Relaxed point defects in BaPt4As6 (C2/c)

Each is one defect in a periodic cell, named by the atoms that it adds and removes. Nearby atoms may have rearranged, and its site needn't be the most stable one. Unless it was free, the lattice is the bulk crystal's, which may come from another functional.

Ba in place of one Pt atom (As48Ba9Pt31, charge -2), loosely relaxed in r2SCAN:
88
Lattice="-8.7552 -8.3819 -0.0003 8.7552 -8.3819 0.0003 -0.1509 -8.3819 12.067" pbc="T T T"
Pt -0.09 -8.424 0.049
As -2.732 -13.611 0.573
Ba -0.027 -13.339 0.611
As -6.599 -9.429 0.65
As -5.516 -6.259 0.629
As 3.066 -6.301 0.611
As -1.218 -10.512 0.73
As 2.164 -9.479 0.727
As -2.217 -5.291 0.663
As -1.197 -2.028 0.67
As -3.433 -8.203 2.301
As 5.376 -8.168 2.265
As 0.943 -3.993 2.27
As 1.226 -12.092 2.698
Pt -2.562 -14.282 2.97
Ba -4.4 -11.631 2.971
Ba 4.411 -11.649 2.95
Pt -6.959 -10.104 2.998
Pt 6.878 -10.088 3.021
Ba -0.026 -7.451 3.006
Pt -2.583 -5.931 3.007
Pt 2.499 -5.843 2.971
Pt 2.502 -14.26 3.104
Pt -1.916 -10.043 3.069
Ba -0.036 -15.903 3.194
Pt 1.956 -9.911 3.222
As -5.449 -8.211 3.724
As 3.424 -8.049 3.728
As -1.052 -4.019 3.709
As -1.004 -12.319 3.774
As -6.586 -13.592 5.31
As 1.109 -18.831 5.379
As -2.191 -17.843 5.387
As -3.201 -14.626 5.365
As 5.464 -14.644 5.369
As 2.149 -13.623 5.431
As -2.243 -9.415 5.411
As 1.14 -10.402 5.499
Pt 4.299 -16.768 6.047
Pt -4.35 -16.744 6.002
Pt -8.797 -12.575 5.997
Pt -4.402 -12.565 6.001
Pt 4.34 -12.567 6.021
Pt -0.051 -8.354 6.024
Pt -0.028 -16.766 6.103
Pt -0.058 -12.55 6.103
As 2.185 -7.321 6.513
As 2.133 -15.693 6.741
As -1.191 -14.69 6.738
As -2.254 -11.483 6.717
As 6.533 -11.529 6.691
As -5.595 -10.526 6.688
As 3.235 -10.494 6.711
As -1.218 -6.307 6.653
As 0.925 -21.21 8.313
As -3.38 -16.979 8.316
As 5.245 -16.955 8.346
As 0.891 -12.744 8.386
Pt -6.814 -15.201 8.815
Pt -2.606 -19.306 9.028
Pt 6.756 -15.057 8.988
Ba -4.47 -13.45 9.026
Ba 4.247 -13.471 9.028
Pt 2.406 -10.833 9.028
Ba -0.131 -9.256 9.024
Pt 2.437 -19.255 9.056
Pt -1.957 -15.055 9.069
Pt 1.709 -15.049 9.075
Pt -2.655 -10.836 9.058
Ba -0.104 -17.751 9.154
As -5.388 -17.014 9.686
As -1.115 -21.229 9.762
As 3.213 -16.965 9.769
As -1.16 -12.75 9.761
As -7.493 -14.943 11.036
As 6.351 -15.685 11.347
As 1.857 -11.418 11.333
As 2.046 -19.943 11.419
As -3.426 -18.956 11.418
As 5.361 -18.87 11.413
As -2.361 -15.741 11.403
As 0.882 -14.74 11.401
Pt 4.17 -16.774 12.049
Pt -4.505 -12.566 12.04
Pt 3.876 -12.569 11.996
Pt -0.132 -8.382 12.034
Pt -4.526 -16.795 12.052
Pt -0.231 -12.559 12.056

Ba in place of one Pt atom (As48Ba9Pt31, charge +3, atomic moments summing to 0.7 μB), loosely relaxed in r2SCAN:
88
Lattice="-8.7552 -8.3819 -0.0003 8.7552 -8.3819 0.0003 -0.1509 -8.3819 12.067" pbc="T T T"
Pt -4.39 -12.502 0.026
Pt -0.031 -4.215 0.003
Pt 4.469 -12.518 0.095
Ba -0.322 -0.552 0.286
As -2.202 -13.588 0.638
As -1.113 -10.45 0.637
As -5.49 -6.25 0.62
As 2.174 -9.439 0.659
As 3.181 -6.178 0.678
As -2.145 -5.459 0.735
As -6.186 -9.57 0.811
As -2.016 -2.895 0.832
As 1.004 -12.394 2.271
As -3.356 -8.222 2.321
As 5.331 -8.162 2.278
As 0.941 -3.96 2.326
Pt -2.562 -14.289 2.97
Pt 2.525 -14.3 2.977
Pt 6.746 -10.152 3.047
Pt -1.858 -10.108 2.991
Pt 1.832 -10.094 2.993
Ba 0.004 -7.481 2.954
Pt 2.476 -5.873 3.027
Ba -4.388 -11.683 3.074
Pt -6.943 -10.073 3.058
Pt -2.553 -5.958 3.075
Ba 4.254 -11.73 3.205
Ba -0.025 -15.67 3.444
As -1.025 -12.374 3.691
As -5.393 -8.194 3.721
As 3.327 -8.175 3.711
As -1.067 -4.045 3.776
As -3.285 -14.623 5.35
As 1.123 -10.454 5.338
As -2.241 -9.437 5.324
As 1.082 -18.816 5.406
As -2.226 -17.816 5.395
As 5.472 -14.633 5.407
As -6.603 -13.615 5.375
As 2.15 -13.635 5.369
Pt -0.042 -8.368 5.929
Pt -4.438 -16.752 6.009
Pt -8.804 -12.57 6.037
Pt -4.43 -12.558 6.049
Pt -0.058 -12.565 6.011
Pt -4.442 -8.375 6.021
Pt -0.059 -16.771 6.124
Pt 4.319 -12.574 6.093
As -1.189 -6.319 6.647
As 2.128 -15.686 6.711
As -1.237 -14.671 6.69
As -2.244 -11.485 6.668
As 6.506 -11.51 6.698
As -5.597 -10.502 6.689
As 3.154 -10.486 6.703
As 2.139 -7.295 6.672
As 0.935 -21.14 8.332
As -3.461 -16.944 8.313
As 5.272 -16.9 8.298
As 0.906 -12.721 8.325
Ba -0.085 -9.2 8.736
Pt -2.603 -19.219 9.027
Pt 2.445 -19.238 9.044
Pt -6.973 -15.03 9.039
Pt -1.95 -15.031 9.011
Pt 1.741 -14.999 9.03
Pt 6.768 -14.981 8.957
Pt -2.613 -10.812 9.001
Ba -0.079 -17.691 9.073
Ba -4.47 -13.464 9.081
Ba 4.238 -13.385 9.099
Pt 2.396 -10.8 9.064
As -1.096 -21.123 9.724
As 3.223 -16.903 9.703
As -1.113 -12.74 9.724
As -5.467 -16.928 9.754
As 5.216 -18.731 11.201
As 6.151 -15.474 11.227
As -2.287 -15.758 11.298
As 1.063 -23.079 11.381
As 2.094 -19.89 11.401
As -3.302 -18.892 11.38
As 1.025 -14.686 11.386
As 2.003 -11.461 11.401
Pt -0.115 -20.954 12.035
Pt -4.398 -16.756 12.05
Pt -0.136 -16.761 12.037
Pt 4.128 -16.668 12.029

Ba in place of one As atom (As47Ba9Pt32, charge +1, atomic moments summing to 1.4 μB), relaxed in r2SCAN:
88
Lattice="-8.7552 -8.3819 -0.0003 8.7552 -8.3819 0.0003 -0.1509 -8.3819 12.067" pbc="T T T"
Pt -4.338 -12.565 0.021
Pt 4.399 -12.549 0.002
Pt -8.71 -8.362 0.021
Pt 0.026 -8.373 0.01
Pt 4.444 -8.387 0.005
Pt -4.349 -8.309 0.026
As -2.175 -13.64 0.63
As -1.147 -10.42 0.61
As 3.26 -6.253 0.647
As -6.535 -9.413 0.692
As 2.22 -9.438 0.656
As -5.527 -6.206 0.675
As -2.177 -5.244 0.676
As -1.116 -2.042 0.665
As 0.994 -12.358 2.277
As -3.391 -8.152 2.319
As 5.369 -8.207 2.312
As 1.002 -3.985 2.301
Pt -1.913 -10.066 2.949
Ba -0.05 -15.847 3.048
Pt -2.575 -14.292 2.966
Pt 2.477 -14.294 3.021
Ba -4.435 -11.655 3.014
Ba 4.341 -11.691 3.05
Pt -6.931 -10.076 3.026
Pt 1.844 -10.092 3.002
Pt 6.862 -10.112 3.013
Ba -0.019 -7.48 3.017
Pt -2.538 -5.893 3.032
Pt 2.497 -5.909 2.994
As -1.118 -12.332 3.525
As -5.422 -8.179 3.724
As 3.34 -8.187 3.705
As -1.036 -3.996 3.709
As -3.313 -14.64 5.342
As -6.653 -13.647 5.343
As -2.258 -9.449 5.322
As 1.078 -18.837 5.369
As -2.284 -17.855 5.362
As 5.453 -14.64 5.391
As 2.076 -13.687 5.376
As 1.071 -10.467 5.351
Pt -0.208 -12.622 5.772
Pt -0.11 -16.809 6.015
Pt -4.471 -12.58 5.997
Pt -4.441 -8.395 6.014
Pt -0.076 -8.403 6.018
Pt 4.291 -8.372 6.009
Pt -0.087 -4.187 6.011
Pt 4.27 -12.603 6.057
As -2.296 -11.531 6.612
As 2.062 -15.791 6.712
As -1.249 -14.73 6.651
As 6.435 -11.528 6.696
As -5.609 -10.52 6.672
As 3.186 -10.508 6.698
As 2.082 -7.311 6.688
As -1.217 -6.325 6.658
As 0.871 -21.102 8.313
As 5.396 -16.975 8.284
As -3.488 -16.898 8.323
Ba 0.99 -12.683 8.36
Pt -2.757 -19.255 9.047
Pt 2.454 -19.261 9.036
Pt -1.916 -15.061 9.036
Pt 6.878 -15.055 9.029
Pt -7.053 -14.969 9.046
Ba -4.508 -13.474 8.968
Pt -2.602 -10.854 9.028
Ba -0.172 -17.828 9.053
Pt 1.725 -15.43 9.133
Ba 4.296 -13.715 9.122
Ba 0.01 -9.258 9.113
Pt 2.865 -10.631 9.185
As -1.154 -21.118 9.742
As 3.423 -17.084 9.766
As -5.454 -16.689 9.816
As -1.481 -12.802 9.995
As 1.022 -23.044 11.42
As 2.08 -19.881 11.397
As -3.385 -18.856 11.417
As 5.426 -18.886 11.413
As -2.28 -15.695 11.411
As 6.485 -15.704 11.399
As 1.041 -14.725 11.411
As 2.161 -11.449 11.41
Pt -0.143 -20.928 12.04
Pt -0.105 -12.54 12.057

Ba in place of one As atom (As47Ba9Pt32, charge +3, atomic moments summing to 1.4 μB), relaxed in r2SCAN:
88
Lattice="-8.7552 -8.3819 -0.0003 8.7552 -8.3819 0.0003 -0.1509 -8.3819 12.067" pbc="T T T"
Pt -4.337 -12.559 0.003
Pt 4.398 -12.543 0.001
Pt -8.709 -8.363 0.025
Pt 0.033 -8.374 0.012
Pt 4.443 -8.366 0.003
Pt -4.354 -8.304 0.02
As -2.178 -13.625 0.642
As -1.148 -10.415 0.615
As 2.225 -9.431 0.647
As -6.536 -9.408 0.694
As -5.524 -6.199 0.682
As 3.264 -6.236 0.653
As -2.182 -5.244 0.671
As -1.119 -2.036 0.667
As 1.018 -12.351 2.281
As 5.377 -8.188 2.308
As -3.397 -8.148 2.315
As 0.999 -3.983 2.294
Pt -1.911 -10.053 2.95
Pt -2.554 -14.282 2.991
Pt 2.487 -14.293 3.035
Ba -4.433 -11.652 2.999
Pt -6.93 -10.08 3.024
Pt 1.855 -10.083 2.987
Pt 6.869 -10.1 3.013
Ba -0.016 -7.473 3.021
Pt -2.535 -5.89 3.03
Pt 2.502 -5.902 2.993
Ba -0.037 -15.855 3.054
Ba 4.351 -11.688 3.055
As -1.102 -12.295 3.512
As -5.423 -8.182 3.724
As 3.346 -8.176 3.698
As -1.038 -3.989 3.706
As -6.656 -13.652 5.341
As 1.076 -10.454 5.316
As -2.267 -9.443 5.319
As 1.074 -18.838 5.365
As -2.278 -17.852 5.364
As -3.305 -14.64 5.351
As 5.459 -14.638 5.379
As 2.092 -13.688 5.397
Pt -0.194 -12.607 5.764
Pt -0.103 -16.809 6.027
Pt -4.478 -12.587 5.985
Pt -4.436 -8.391 6.012
Pt -0.091 -8.415 6.022
Pt 4.29 -8.372 6
Pt -0.083 -4.189 6.01
Pt 4.277 -12.605 6.075
As -2.312 -11.534 6.598
As 2.076 -15.81 6.715
As -1.251 -14.736 6.672
As 6.444 -11.527 6.698
As -5.611 -10.524 6.657
As 3.166 -10.507 6.679
As 2.071 -7.322 6.684
As -1.216 -6.324 6.66
As 0.88 -21.106 8.314
As 5.407 -16.958 8.275
As -3.498 -16.914 8.319
Ba 0.945 -12.74 8.415
Ba -4.533 -13.491 8.947
Pt -2.755 -19.254 9.049
Pt 2.455 -19.258 9.025
Pt -1.923 -15.071 9.045
Pt 6.894 -15.055 9.034
Pt -2.63 -10.868 9.018
Ba -0.178 -17.833 9.057
Pt 1.749 -15.455 9.14
Pt -7.076 -15.007 9.052
Ba 4.321 -13.698 9.115
Pt 2.831 -10.634 9.124
Ba -0.023 -9.279 9.126
As -1.14 -21.121 9.747
As 3.455 -17.1 9.762
As -5.466 -16.717 9.823
As -1.555 -12.827 10.04
As 1.021 -23.045 11.431
As 2.08 -19.877 11.393
As -3.378 -18.852 11.416
As 5.424 -18.88 11.413
As -2.28 -15.707 11.421
As 6.493 -15.691 11.409
As 1.056 -14.729 11.423
As 2.157 -11.434 11.399
Pt -0.103 -12.532 12.044
Pt -0.143 -20.925 12.051

Ba in place of one As atom (As47Ba9Pt32, charge +5), relaxed in r2SCAN:
88
Lattice="-8.7552 -8.3819 -0.0003 8.7552 -8.3819 0.0003 -0.1509 -8.3819 12.067" pbc="T T T"
Pt 0.036 -16.729 0.024
Pt -4.33 -12.546 0.006
Pt 0.031 -8.353 0.006
Pt -4.365 -8.301 0.012
Pt 4.431 -8.35 0.002
As -2.178 -13.613 0.647
As -1.143 -10.4 0.617
As 2.214 -9.416 0.643
As -2.218 -5.228 0.619
As -6.548 -9.385 0.699
As -5.539 -6.197 0.681
As 3.269 -6.217 0.662
As -1.112 -2.023 0.665
As 1.026 -12.344 2.276
As 5.382 -8.176 2.304
As -3.39 -8.137 2.313
As 1.002 -3.97 2.296
Pt -1.907 -10.048 2.947
Pt -2.551 -14.27 2.999
Pt 2.492 -14.293 3.039
Ba -4.433 -11.64 3.009
Pt -6.931 -10.068 3.021
Pt 1.851 -10.072 2.98
Pt 6.873 -10.091 3.007
Ba -0.016 -7.462 3.029
Pt -2.533 -5.864 3.016
Pt 2.503 -5.891 2.991
Ba -0.037 -15.846 3.069
Ba 4.349 -11.673 3.057
As -1.092 -12.278 3.509
As -5.415 -8.175 3.719
As 3.347 -8.162 3.693
As -1.034 -3.972 3.709
As -6.658 -13.658 5.342
As 1.079 -10.461 5.3
As -2.258 -9.459 5.325
As 1.076 -18.841 5.358
As -2.27 -17.852 5.363
As -3.302 -14.646 5.35
As 5.472 -14.644 5.366
As 2.1 -13.696 5.4
Pt -0.191 -12.618 5.757
Pt -0.096 -16.82 6.049
Pt -4.48 -12.601 5.99
Pt -4.421 -8.405 6.003
Pt -0.093 -8.432 6.028
Pt 4.293 -8.378 5.994
Pt -0.077 -4.19 6.013
Pt 4.282 -12.618 6.069
As -2.313 -11.553 6.61
As -5.613 -10.535 6.649
As 2.098 -15.837 6.716
As -1.254 -14.75 6.683
As 6.446 -11.532 6.694
As 3.16 -10.519 6.668
As 2.066 -7.336 6.679
As -1.206 -6.33 6.651
As 0.88 -21.117 8.315
As 5.426 -16.983 8.272
As -3.5 -16.931 8.316
Ba 0.928 -12.764 8.416
Ba -4.56 -13.506 8.929
Pt -2.75 -19.257 9.044
Pt 2.445 -19.259 9.017
Pt 6.885 -15.065 9.026
Ba -0.183 -17.831 9.066
Pt 1.799 -15.478 9.137
Pt -1.939 -15.054 9.063
Pt -7.096 -15.032 9.053
Ba 4.335 -13.68 9.126
Pt -2.641 -10.922 9.062
Pt 2.834 -10.626 9.102
Ba -0.044 -9.299 9.135
As -1.139 -21.127 9.747
As 3.481 -17.131 9.751
As -5.481 -16.725 9.83
As -1.575 -12.87 10.119
As 1.008 -23.037 11.431
As 2.06 -19.863 11.389
As 5.403 -18.875 11.448
As -3.371 -18.849 11.412
As -2.297 -15.724 11.42
As 6.489 -15.678 11.41
As 1.082 -14.722 11.414
As 2.182 -11.41 11.405
Pt -0.061 -12.504 12.012
Pt -0.147 -20.914 12.054
Pt 4.213 -20.919 12.062

Ba in place of one As atom (As47Ba9Pt32, charge -1), relaxed in r2SCAN:
88
Lattice="-8.7552 -8.3819 -0.0003 8.7552 -8.3819 0.0003 -0.1509 -8.3819 12.067" pbc="T T T"
Pt 0.028 -16.75 0.026
Pt -4.369 -12.566 0.025
Pt 4.385 -12.542 0.023
Pt 0.008 -8.375 0.02
Pt 4.426 -8.396 0.012
Pt -4.354 -8.3 0.026
Pt -0.008 -4.165 0.018
As -2.195 -13.638 0.623
As -1.167 -10.424 0.612
As 3.224 -6.26 0.639
As -6.547 -9.417 0.698
As 2.201 -9.441 0.668
As -5.538 -6.205 0.677
As -2.186 -5.237 0.671
As -1.14 -2.048 0.678
As 0.963 -12.374 2.272
As -3.399 -8.157 2.318
As 5.352 -8.218 2.319
As 0.994 -3.99 2.309
Ba -0.067 -15.85 3.046
Pt -2.593 -14.293 2.95
Pt 2.461 -14.298 3.019
Ba -4.44 -11.663 3.018
Pt -6.934 -10.081 3.037
Pt -1.926 -10.078 2.955
Pt 1.827 -10.107 3.019
Pt 6.846 -10.116 3.027
Ba -0.031 -7.489 3.021
Pt -2.546 -5.899 3.028
Pt 2.485 -5.915 3.006
Ba 4.327 -11.702 3.061
As -1.126 -12.351 3.554
As -5.431 -8.181 3.729
As 3.326 -8.203 3.716
As -1.043 -4.005 3.713
As -3.316 -14.635 5.34
As -2.278 -9.464 5.336
As 1.068 -18.841 5.378
As -2.304 -17.855 5.37
As 5.439 -14.639 5.387
As 2.049 -13.688 5.362
As -6.665 -13.65 5.351
As 1.057 -10.477 5.383
Pt -0.219 -12.62 5.809
Pt -0.128 -16.811 6.005
Pt -4.483 -12.583 6.002
Pt 8.652 -12.571 6.021
Pt -4.459 -8.383 6.025
Pt -0.092 -8.406 6.021
Pt 4.281 -8.363 6.021
Pt 4.256 -12.607 6.068
As -1.249 -14.721 6.649
As 2.027 -15.786 6.715
As -2.319 -11.532 6.651
As 6.418 -11.529 6.705
As -5.614 -10.519 6.676
As 3.191 -10.497 6.723
As 2.065 -7.312 6.694
As -1.234 -6.327 6.659
As 0.87 -21.102 8.318
As 5.368 -16.962 8.303
As -3.486 -16.865 8.338
Ba 1.161 -12.724 8.317
Pt 2.473 -19.273 9.038
Pt -1.877 -15.058 9.023
Pt 6.885 -15.062 9.034
Pt -7.079 -14.977 9.046
Ba -4.476 -13.505 9.021
Pt -2.693 -10.837 9.042
Pt -2.789 -19.256 9.052
Ba -0.186 -17.855 9.059
Pt 1.656 -15.465 9.135
Ba -0.011 -9.325 9.114
Ba 4.299 -13.766 9.152
Pt 2.873 -10.618 9.217
As -1.164 -21.11 9.741
As 3.39 -17.065 9.778
As -5.46 -16.686 9.819
As -1.35 -12.714 9.858
As 1.007 -23.047 11.422
As 2.072 -19.877 11.4
As -3.411 -18.859 11.427
As 5.412 -18.887 11.417
As -2.282 -15.671 11.397
As 6.468 -15.709 11.401
As 0.99 -14.715 11.405
As 2.125 -11.456 11.416
Pt -0.151 -20.924 12.031

Ba in place of one As atom (As47Ba9Pt32, charge -3), loosely relaxed in r2SCAN:
88
Lattice="-8.7552 -8.3819 -0.0003 8.7552 -8.3819 0.0003 -0.1509 -8.3819 12.067" pbc="T T T"
Pt -4.355 -12.578 0.01
Pt -8.715 -8.372 0.019
Pt 0.029 -8.415 0.026
Pt 4.442 -8.404 0.015
Pt -4.348 -8.325 0.035
Pt -4.354 -4.182 0.001
Pt 0.013 -4.185 0.031
As -2.179 -13.65 0.619
As -1.158 -10.452 0.615
As 3.236 -6.268 0.633
As 2.231 -9.469 0.661
As -6.536 -9.448 0.675
As -5.522 -6.218 0.673
As -2.187 -5.281 0.715
As -1.126 -2.05 0.69
As 0.961 -12.385 2.266
As -3.393 -8.175 2.327
As 5.367 -8.232 2.323
As 1.006 -4.003 2.305
Pt -2.584 -14.298 2.936
Ba -0.048 -15.838 3.044
Pt 2.474 -14.287 3.026
Ba -4.43 -11.667 2.995
Ba 4.342 -11.707 3.011
Pt -6.928 -10.089 3.026
Pt -1.919 -10.094 2.955
Pt 1.836 -10.115 3.009
Pt 6.865 -10.122 3.036
Ba -0.013 -7.508 3.015
Pt 2.498 -5.921 2.998
Pt -2.534 -5.934 3.061
As -1.124 -12.374 3.568
As -5.428 -8.179 3.736
As 3.339 -8.213 3.718
As -1.03 -4.019 3.714
As -3.293 -14.627 5.335
As -6.64 -13.639 5.343
As -2.268 -9.459 5.333
As 1.084 -18.828 5.379
As -2.287 -17.837 5.371
As 5.434 -14.635 5.404
As 2.07 -13.643 5.394
As 1.066 -10.473 5.374
Pt -0.144 -12.606 5.797
Pt -0.108 -16.786 6.003
Pt 4.298 -16.754 6.035
Pt -4.447 -12.556 5.985
Pt 4.28 -12.576 6.019
Pt 8.663 -12.564 6.013
Pt -0.08 -8.389 6.015
Pt 4.282 -8.37 6.027
As 2.039 -15.722 6.725
As -1.217 -14.7 6.655
As -2.242 -11.514 6.663
As 6.435 -11.51 6.692
As -5.602 -10.504 6.675
As 3.167 -10.524 6.703
As 2.088 -7.299 6.698
As -1.245 -6.316 6.675
As 0.85 -21.096 8.314
As 5.36 -16.957 8.308
As -3.492 -16.914 8.337
Ba 0.664 -12.627 8.6
Ba -4.496 -13.512 8.866
Pt 2.47 -19.274 9.037
Pt -2.751 -19.246 9.042
Ba -0.148 -17.812 9.042
Pt -1.891 -15.117 9.027
Pt 6.815 -15.031 9.041
Pt -7.035 -14.933 9.045
Ba 4.188 -13.66 9.038
Pt -2.569 -10.801 9.018
Pt 1.697 -15.39 9.124
Pt 2.81 -10.658 9.13
Ba 0.017 -9.172 9.09
As -1.175 -21.108 9.739
As 3.378 -17.062 9.778
As -5.463 -16.702 9.806
As -1.817 -12.86 10.197
As 1.03 -23.054 11.413
As 2.096 -19.902 11.383
As -3.398 -18.868 11.413
As 5.436 -18.874 11.414
As -2.268 -15.736 11.418
As 6.463 -15.707 11.392
As 0.995 -14.736 11.397
As 2.142 -11.489 11.367
Pt -0.137 -20.946 12.027

Ba in place of one As atom (As47Ba9Pt32, charge +2, atomic moments summing to 0.7 μB), relaxed in r2SCAN:
88
Lattice="-8.7552 -8.3819 -0.0003 8.7552 -8.3819 0.0003 -0.1509 -8.3819 12.067" pbc="T T T"
Pt -4.337 -12.565 0.01
Pt 4.4 -12.544 0.001
Pt -8.707 -8.364 0.023
Pt 0.03 -8.374 0.009
Pt 4.447 -8.376 0.005
Pt -4.352 -8.305 0.019
As -2.177 -13.632 0.638
As -1.148 -10.416 0.612
As 2.224 -9.435 0.648
As -6.533 -9.413 0.691
As -5.524 -6.201 0.677
As 3.263 -6.246 0.651
As -2.179 -5.246 0.672
As -1.116 -2.039 0.667
As 1.009 -12.353 2.281
As -3.395 -8.151 2.315
As 5.374 -8.194 2.313
As 1.001 -3.985 2.298
Ba -0.037 -15.853 3.048
Pt -2.558 -14.288 2.984
Pt 2.485 -14.291 3.029
Ba -4.433 -11.656 3
Pt -6.926 -10.08 3.024
Pt -1.913 -10.058 2.951
Pt 1.851 -10.086 2.991
Pt 6.868 -10.105 3.016
Ba -0.017 -7.477 3.019
Pt -2.536 -5.892 3.03
Pt 2.501 -5.907 2.995
Ba 4.348 -11.688 3.053
As -1.11 -12.309 3.517
As -5.42 -8.181 3.726
As 3.344 -8.182 3.703
As -1.037 -3.993 3.706
As -3.309 -14.642 5.348
As -6.657 -13.65 5.342
As 1.076 -10.459 5.329
As -2.263 -9.444 5.321
As 1.078 -18.836 5.366
As -2.281 -17.853 5.365
As 5.458 -14.635 5.386
As 2.085 -13.687 5.389
Pt -0.2 -12.61 5.766
Pt -0.104 -16.808 6.018
Pt -4.475 -12.582 5.983
Pt -4.436 -8.389 6.015
Pt -0.083 -8.411 6.022
Pt 4.29 -8.372 6.007
Pt -0.086 -4.185 6.011
Pt 4.274 -12.601 6.066
As -2.308 -11.534 6.601
As 2.069 -15.796 6.712
As -1.249 -14.733 6.663
As 6.439 -11.525 6.699
As -5.606 -10.52 6.663
As 3.173 -10.507 6.688
As 2.076 -7.317 6.687
As -1.213 -6.324 6.658
As 0.875 -21.101 8.315
As 5.41 -16.964 8.28
As -3.494 -16.91 8.323
Ba 0.946 -12.719 8.401
Ba -4.527 -13.49 8.943
Pt 2.458 -19.261 9.03
Ba -0.172 -17.826 9.049
Pt -1.927 -15.066 9.04
Pt 6.89 -15.051 9.033
Pt -2.63 -10.863 9.031
Pt -2.754 -19.253 9.051
Pt 1.741 -15.439 9.137
Pt -7.068 -14.989 9.052
Ba 4.306 -13.703 9.113
Pt 2.836 -10.638 9.149
Ba -0.01 -9.273 9.119
As -1.146 -21.117 9.745
As 3.447 -17.096 9.765
As -5.464 -16.711 9.818
As -1.542 -12.815 10.027
As 1.022 -23.045 11.427
As 2.083 -19.88 11.394
As -3.382 -18.855 11.417
As 5.426 -18.881 11.416
As -2.279 -15.703 11.415
As 6.492 -15.697 11.405
As 1.051 -14.728 11.417
As 2.157 -11.445 11.402
Pt -0.143 -20.926 12.048
Pt -0.104 -12.538 12.051

Ba in place of one As atom (As47Ba9Pt32, charge +4, atomic moments summing to 0.7 μB), loosely relaxed in r2SCAN:
88
Lattice="-8.7552 -8.3819 -0.0003 8.7552 -8.3819 0.0003 -0.1509 -8.3819 12.067" pbc="T T T"
Pt 0.041 -16.733 0.029
Pt 0.032 -8.362 0.008
Pt 4.435 -8.36 0
Pt -4.358 -8.304 0.02
As -2.18 -13.618 0.644
As -1.144 -10.407 0.617
As 2.218 -9.425 0.642
As -6.542 -9.398 0.696
As -5.524 -6.196 0.681
As 3.264 -6.225 0.658
As -2.194 -5.236 0.659
As -1.112 -2.029 0.665
As 1.022 -12.346 2.277
As 5.382 -8.182 2.302
As -3.393 -8.143 2.317
As 1.003 -3.977 2.293
Pt -1.908 -10.05 2.95
Pt -2.553 -14.277 2.994
Pt 2.49 -14.291 3.036
Ba -4.431 -11.647 3
Pt -6.928 -10.076 3.023
Pt 1.851 -10.076 2.981
Pt 6.873 -10.098 3.009
Ba -0.018 -7.464 3.023
Pt -2.539 -5.881 3.032
Pt 2.502 -5.896 2.994
Ba -0.036 -15.85 3.064
Ba 4.35 -11.682 3.058
As -1.097 -12.286 3.512
As -5.421 -8.179 3.72
As 3.349 -8.166 3.691
As -1.034 -3.986 3.707
As -3.296 -14.646 5.348
As -6.658 -13.657 5.343
As 1.074 -10.458 5.304
As -2.263 -9.452 5.321
As 1.077 -18.842 5.361
As -2.268 -17.855 5.362
As 5.462 -14.645 5.382
As 2.094 -13.696 5.4
Pt -0.191 -12.617 5.756
Pt -0.095 -16.817 6.04
Pt -4.478 -12.6 5.986
Pt -4.43 -8.404 6.004
Pt -0.093 -8.424 6.024
Pt 4.296 -8.378 5.994
Pt -0.079 -4.19 6.013
Pt 4.278 -12.617 6.079
As -2.313 -11.547 6.598
As 2.093 -15.821 6.714
As -1.245 -14.744 6.684
As 6.445 -11.533 6.695
As -5.61 -10.534 6.653
As 3.159 -10.517 6.666
As 2.071 -7.332 6.68
As -1.211 -6.329 6.657
As 0.882 -21.114 8.316
As 5.411 -16.965 8.271
As -3.498 -16.933 8.317
Ba 0.911 -12.735 8.429
Ba -4.543 -13.496 8.93
Pt -2.746 -19.259 9.046
Pt 2.446 -19.26 9.021
Pt 6.882 -15.059 9.031
Pt -2.645 -10.883 9.038
Ba -0.179 -17.823 9.063
Pt 1.776 -15.453 9.136
Pt -1.94 -15.066 9.061
Pt -7.084 -15.025 9.055
Ba 4.32 -13.684 9.118
Pt 2.84 -10.613 9.103
Ba -0.042 -9.289 9.134
As -1.138 -21.128 9.748
As 3.468 -17.118 9.753
As -5.469 -16.72 9.836
As -1.575 -12.838 10.075
As 1.018 -23.042 11.435
As 2.077 -19.874 11.391
As -3.369 -18.852 11.414
As 5.421 -18.874 11.426
As -2.288 -15.709 11.427
As 6.489 -15.685 11.41
As 1.066 -14.723 11.42
As 2.162 -11.417 11.391
Pt -0.091 -12.524 12.033
Pt -4.488 -20.933 12.064
Pt -0.142 -20.92 12.052
Pt 4.239 -20.92 12.065
